Relaxed structures: Pm-3m TiIr3(100) on P-43m Cu3NbSe4(100)

4 cells of TiIr3(100) on 2 of Cu3NbSe4(100), with [001] along [011]; the film is strained by +3.5% and +3.5% in the plane and −2.9% along its normal. The learned potential PET-MAD placed the film on the substrate, for up to three pairs of terminations. DFT then relaxed up to 6 Å on each side of the interface, with the rest of the substrate held and the rest of the film rigid, and the same atoms of each slab alone.

The interface (24 Cu, 36 Ir, 8 Nb, 32 Se and 12 Ti atoms), relaxed in r2SCAN+rVV10:
112
Lattice="5.6223 5.6223 0 -5.6223 5.6223 0 0 0 44.8" pbc="T T F"
Cu 2.804 2.813 6.61
Se 1.373 1.376 7.745
Se -1.383 4.239 7.724
Se 1.382 7.003 7.721
Se -1.377 9.865 7.744
Cu -0.012 2.856 9.147
Cu -2.77 5.608 9.144
Cu 2.76 5.633 9.146
Cu 0.01 8.381 9.146
Nb 2.81 8.432 9.055
Nb 2.809 2.81 9.194
Se 4.21 7.029 10.516
Se 1.406 9.831 10.516
Se 1.393 4.223 10.581
Se -1.401 7.014 10.58
Cu -2.811 2.811 11.938
Cu 2.811 2.811 11.938
Se 1.397 1.397 13.335
Se -1.397 4.226 13.335
Se 4.226 4.226 13.335
Se 1.397 7.019 13.335
Nb -2.811 2.811 14.749
Cu 0 2.811 14.749
Nb 2.811 2.811 14.749
Cu -2.811 5.622 14.749
Cu 2.811 5.622 14.749
Cu 0 8.433 14.749
Se -1.397 1.397 16.164
Se -4.226 4.226 16.164
Se 1.397 4.226 16.164
Se -1.397 7.019 16.164
Cu -2.811 2.811 17.561
Cu 2.811 2.811 17.561
Se 1.397 1.397 18.957
Se -1.397 4.226 18.957
Se 4.226 4.226 18.957
Se 1.397 7.019 18.957
Nb -2.811 2.811 20.372
Cu 0 2.811 20.372
Nb 2.811 2.811 20.372
Cu -2.811 5.622 20.372
Cu 2.811 5.622 20.372
Cu 0 8.433 20.372
Se -1.397 1.397 21.786
Se -4.226 4.226 21.786
Se 1.397 4.226 21.786
Se -1.397 7.019 21.786
Cu -2.808 8.419 23.13
Cu 2.782 8.433 23.223
Se 1.403 1.42 24.446
Se -1.369 9.802 24.404
Se 1.361 7.069 24.575
Se -1.434 4.212 24.66
Cu 2.829 5.601 25.64
Cu 0.015 2.747 25.811
Cu -2.962 5.597 25.793
Cu 0.077 8.579 25.846
Nb 2.834 2.834 25.964
Nb 2.906 8.238 26.343
Se 4.609 6.536 26.976
Se 1.439 4.403 27.302
Cu -1.186 4.52 27.256
Se -4.388 4.463 27.36
Se -1.272 7.15 27.355
Ir -2.833 3.148 28.907
Ir 2.81 3.081 28.928
Ir 0.004 0.269 29.092
Ti -0.026 3.036 29.148
Ir 0.001 5.912 29.051
Ti 2.832 5.961 29.091
Ti -2.849 5.907 29.171
Ti -0.006 8.721 29.206
Ir -1.448 1.719 30.764
Ir 1.405 1.707 30.844
Ir -1.419 4.513 30.83
Ir 1.414 4.495 30.8
Ir 4.176 4.508 30.835
Ir -1.434 7.322 30.827
Ir 1.42 7.328 30.812
Ir -4.214 4.511 30.858
Ir 0.008 5.903 32.741
Ir -0.014 0.292 32.759
Ir -2.803 3.093 32.762
Ti -0.001 3.107 32.789
Ir 2.812 3.098 32.76
Ti -2.806 5.914 32.805
Ti 2.802 5.908 32.794
Ti -0.009 8.716 32.796
Ir -1.408 1.693 34.561
Ir 1.404 1.693 34.561
Ir -4.219 4.504 34.561
Ir -1.407 4.504 34.561
Ir 1.403 4.504 34.561
Ir 4.215 4.504 34.561
Ir -1.408 7.315 34.561
Ir 1.404 7.315 34.561
Ir -0.003 0.285 36.476
Ir -2.814 3.096 36.476
Ti 0.003 3.104 36.471
Ir 2.808 3.096 36.476
Ti -2.809 5.915 36.471
Ir -0.003 5.907 36.476
Ti 2.814 5.915 36.471
Ti 0.003 8.726 36.471
Ir -1.402 1.697 38.181
Ir 1.406 1.688 38.182
Ir -4.213 4.508 38.181
Ir -1.405 4.499 38.182
Ir 1.409 4.508 38.181
Ir 4.217 4.499 38.182
Ir -1.402 7.319 38.181
Ir 1.406 7.31 38.182

The slab of P-43m Cu3NbSe4(100) alone (24 Cu, 8 Nb and 32 Se atoms), relaxed in r2SCAN+rVV10:
64
Lattice="5.6223 5.6223 0 -5.6223 5.6223 0 0 0 34.56" pbc="T T F"
Cu 2.804 2.813 6.858
Se 1.373 1.376 7.994
Se -1.383 4.239 7.973
Se 1.382 7.003 7.969
Se -1.377 9.865 7.992
Nb 2.81 8.432 9.304
Nb 2.809 2.81 9.443
Cu -0.012 2.856 9.395
Cu -2.77 5.608 9.393
Cu 2.76 5.633 9.395
Cu 0.01 8.381 9.394
Se 1.393 4.223 10.83
Se -1.401 7.014 10.828
Se 4.21 7.029 10.764
Se 1.406 9.831 10.764
Cu -2.811 2.811 12.187
Cu 2.811 2.811 12.187
Se 1.397 1.397 13.583
Se -1.397 4.226 13.583
Se 4.226 4.226 13.583
Se 1.397 7.019 13.583
Nb -2.811 2.811 14.998
Cu 0 2.811 14.998
Nb 2.811 2.811 14.998
Cu -2.811 5.622 14.998
Cu 2.811 5.622 14.998
Cu 0 8.433 14.998
Se -1.397 1.397 16.412
Se -4.226 4.226 16.412
Se 1.397 4.226 16.412
Se -1.397 7.019 16.412
Cu -2.811 2.811 17.809
Cu 2.811 2.811 17.809
Se 1.397 1.397 19.206
Se -1.397 4.226 19.206
Se 4.226 4.226 19.206
Se 1.397 7.019 19.206
Nb -2.811 2.811 20.62
Cu 0 2.811 20.62
Nb 2.811 2.811 20.62
Cu -2.811 5.622 20.62
Cu 2.811 5.622 20.62
Cu 0 8.433 20.62
Se -1.397 1.397 22.034
Se -4.226 4.226 22.034
Se 1.397 4.226 22.034
Se -1.397 7.019 22.034
Cu -2.811 2.811 23.391
Cu 2.811 2.811 23.445
Se 1.409 1.411 24.834
Se -1.401 4.223 24.774
Se 1.402 7.021 24.776
Se -1.407 9.834 24.832
Cu 0 2.816 26.236
Cu -2.811 5.622 26.235
Cu 2.815 5.624 26.234
Cu 0.002 8.431 26.235
Nb -2.81 2.812 26.264
Nb 2.812 2.812 26.276
Cu -0.001 5.622 26.339
Se -1.407 1.411 27.619
Se -4.214 4.214 27.619
Se 1.412 4.215 27.708
Se -1.41 7.032 27.708

The strained slab of Pm-3m TiIr3(100) alone (36 Ir and 12 Ti atoms), relaxed in r2SCAN+rVV10:
48
Lattice="5.6223 5.6223 0 -5.6223 5.6223 0 0 0 22.4" pbc="T T F"
Ir 0.022 0.279 6.681
Ir -2.789 3.088 6.681
Ir 2.834 3.088 6.681
Ir 0.022 5.902 6.681
Ti 0.02 3.096 6.769
Ti -2.791 5.909 6.769
Ti 2.832 5.909 6.769
Ti 0.02 8.718 6.769
Ir -1.384 1.686 8.426
Ir 1.426 1.687 8.425
Ir -4.195 4.498 8.425
Ir -1.385 4.498 8.425
Ir 1.427 4.497 8.425
Ir 4.237 4.498 8.425
Ir -1.384 7.309 8.426
Ir 1.426 7.309 8.426
Ir 0.021 0.282 10.361
Ir -2.79 3.093 10.361
Ti 0.022 3.094 10.388
Ir 2.832 3.093 10.361
Ti -2.79 5.904 10.388
Ir 0.021 5.904 10.361
Ti 2.832 5.904 10.388
Ti 0.021 8.716 10.388
Ir -1.385 1.687 12.17
Ir 1.427 1.687 12.17
Ir -4.196 4.498 12.17
Ir -1.384 4.498 12.17
Ir 1.426 4.498 12.17
Ir 4.238 4.498 12.17
Ir -1.385 7.309 12.17
Ir 1.427 7.309 12.17
Ir 0.02 0.279 14.085
Ir -2.791 3.09 14.085
Ti 0.026 3.098 14.08
Ir 2.831 3.09 14.085
Ti -2.785 5.909 14.08
Ir 0.02 5.901 14.085
Ti 2.837 5.909 14.08
Ti 0.026 8.72 14.08
Ir -1.379 1.691 15.79
Ir 1.429 1.682 15.791
Ir -4.19 4.502 15.79
Ir -1.382 4.493 15.791
Ir 1.432 4.502 15.79
Ir 4.24 4.493 15.791
Ir -1.379 7.314 15.79
Ir 1.429 7.304 15.791

The interface (24 Cu, 36 Ir, 8 Nb, 32 Se and 12 Ti atoms), relaxed in r2SCAN+rVV10:
112
Lattice="5.6223 5.6223 0 -5.6223 5.6223 0 0 0 44.8" pbc="T T F"
Cu 2.804 2.813 6.584
Se 1.373 1.376 7.72
Se -1.383 4.239 7.698
Se 1.382 7.003 7.695
Se -1.377 9.865 7.718
Nb 2.81 8.432 9.03
Cu -0.012 2.856 9.121
Cu -2.77 5.608 9.119
Cu 2.76 5.633 9.12
Cu 0.01 8.381 9.12
Nb 2.809 2.81 9.168
Se 4.21 7.029 10.49
Se 1.406 9.831 10.49
Se 1.393 4.223 10.556
Se -1.401 7.014 10.554
Cu -2.811 2.811 11.912
Cu 2.811 2.811 11.912
Se 1.397 1.397 13.309
Se -1.397 4.226 13.309
Se 4.226 4.226 13.309
Se 1.397 7.019 13.309
Nb -2.811 2.811 14.724
Cu 0 2.811 14.724
Nb 2.811 2.811 14.724
Cu -2.811 5.622 14.724
Cu 2.811 5.622 14.724
Cu 0 8.433 14.724
Se -1.397 1.397 16.138
Se -4.226 4.226 16.138
Se 1.397 4.226 16.138
Se -1.397 7.019 16.138
Cu -2.811 2.811 17.535
Cu 2.811 2.811 17.535
Se 1.397 1.397 18.931
Se -1.397 4.226 18.931
Se 4.226 4.226 18.931
Se 1.397 7.019 18.931
Nb -2.811 2.811 20.346
Cu 0 2.811 20.346
Nb 2.811 2.811 20.346
Cu -2.811 5.622 20.346
Cu 2.811 5.622 20.346
Cu 0 8.433 20.346
Se -1.397 1.397 21.76
Se -4.226 4.226 21.76
Se 1.397 4.226 21.76
Se -1.397 7.019 21.76
Cu 2.737 2.747 23.118
Cu -2.776 2.828 23.19
Se 4.173 4.236 24.312
Se 1.49 6.95 24.474
Se -4.196 6.967 24.545
Se -1.415 4.268 24.673
Cu 0.02 8.444 25.44
Cu 3.009 5.694 25.748
Cu 0.059 2.779 25.815
Nb -2.741 8.452 25.964
Cu -2.883 5.663 26.065
Nb 2.703 8.466 26.193
Se 0.933 10.01 27.011
Se -1.173 1.29 27.33
Cu -1.076 4.407 27.268
Se -1.125 7.142 27.329
Se 1.635 4.406 27.36
Ir -2.498 2.856 28.896
Ir 0.306 2.88 28.943
Ir -2.533 5.717 28.933
Ir -2.521 8.524 28.898
Ir 0.333 8.501 28.933
Ir -5.328 5.705 29.024
Ir 0.312 5.718 29.016
Ir 3.096 5.699 29.029
Ir -3.853 4.263 30.72
Ti -1.105 4.298 30.715
Ti -3.894 7.115 30.737
Ir -1.121 7.132 30.735
Ti -1.091 9.898 30.726
Ir -1.09 1.505 30.777
Ir 1.706 4.254 30.761
Ti 1.723 7.131 30.754
Ir -2.508 2.892 32.648
Ir -5.312 5.694 32.628
Ir -2.504 5.702 32.646
Ir 0.304 5.7 32.643
Ir 3.119 5.698 32.64
Ir 0.303 8.512 32.639
Ir 0.304 2.893 32.658
Ir -2.506 8.509 32.653
Ti -1.1 4.296 34.418
Ti -3.911 7.107 34.418
Ti 1.711 7.107 34.418
Ti -1.1 9.919 34.418
Ir -1.094 1.483 34.489
Ir -3.905 4.294 34.489
Ir 1.717 4.294 34.489
Ir -1.094 7.106 34.489
Ir -2.499 2.888 36.373
Ir 0.314 2.889 36.373
Ir -5.31 5.699 36.373
Ir -2.497 5.7 36.373
Ir 0.313 5.699 36.373
Ir 3.125 5.7 36.373
Ir -2.499 8.51 36.373
Ir 0.314 8.511 36.373
Ti -1.096 4.3 38.084
Ti -3.907 7.111 38.084
Ti 1.716 7.111 38.084
Ti -1.096 9.922 38.084
Ir -1.089 1.48 38.185
Ir -3.9 4.291 38.185
Ir 1.722 4.291 38.185
Ir -1.089 7.102 38.185

The strained slab of Pm-3m TiIr3(100) alone (36 Ir and 12 Ti atoms), relaxed in r2SCAN+rVV10:
48
Lattice="5.6223 5.6223 0 -5.6223 5.6223 0 0 0 22.4" pbc="T T F"
Ir -2.502 2.893 6.608
Ir 0.306 2.888 6.608
Ir -5.314 5.704 6.608
Ir -2.505 5.699 6.608
Ir 0.308 5.703 6.608
Ir 3.117 5.7 6.608
Ir -2.503 8.514 6.608
Ir 0.306 8.511 6.608
Ir -1.099 1.484 8.328
Ir -3.91 4.295 8.328
Ti -1.099 4.298 8.322
Ir 1.712 4.295 8.328
Ti -3.909 7.11 8.322
Ir -1.099 7.106 8.328
Ti 1.713 7.11 8.322
Ti -1.099 9.92 8.322
Ir -2.505 2.889 10.261
Ir 0.306 2.891 10.261
Ir -5.316 5.7 10.261
Ir -2.505 5.702 10.261
Ir 0.306 5.7 10.261
Ir 3.117 5.702 10.261
Ir -2.505 8.512 10.261
Ir 0.306 8.513 10.261
Ti -1.104 4.297 12.023
Ti -3.915 7.108 12.023
Ti 1.707 7.108 12.023
Ti -1.104 9.92 12.023
Ir -1.098 1.484 12.094
Ir -3.909 4.295 12.094
Ir 1.713 4.295 12.094
Ir -1.098 7.106 12.094
Ir -2.503 2.889 13.978
Ir 0.31 2.89 13.978
Ir -5.314 5.7 13.978
Ir -2.501 5.701 13.978
Ir 0.308 5.7 13.978
Ir 3.121 5.701 13.978
Ir -2.503 8.511 13.978
Ir 0.31 8.512 13.978
Ti -1.1 4.301 15.689
Ti -3.911 7.112 15.689
Ti 1.711 7.112 15.689
Ti -1.1 9.924 15.689
Ir -1.093 1.481 15.79
Ir -3.904 4.292 15.79
Ir 1.718 4.292 15.79
Ir -1.093 7.103 15.79
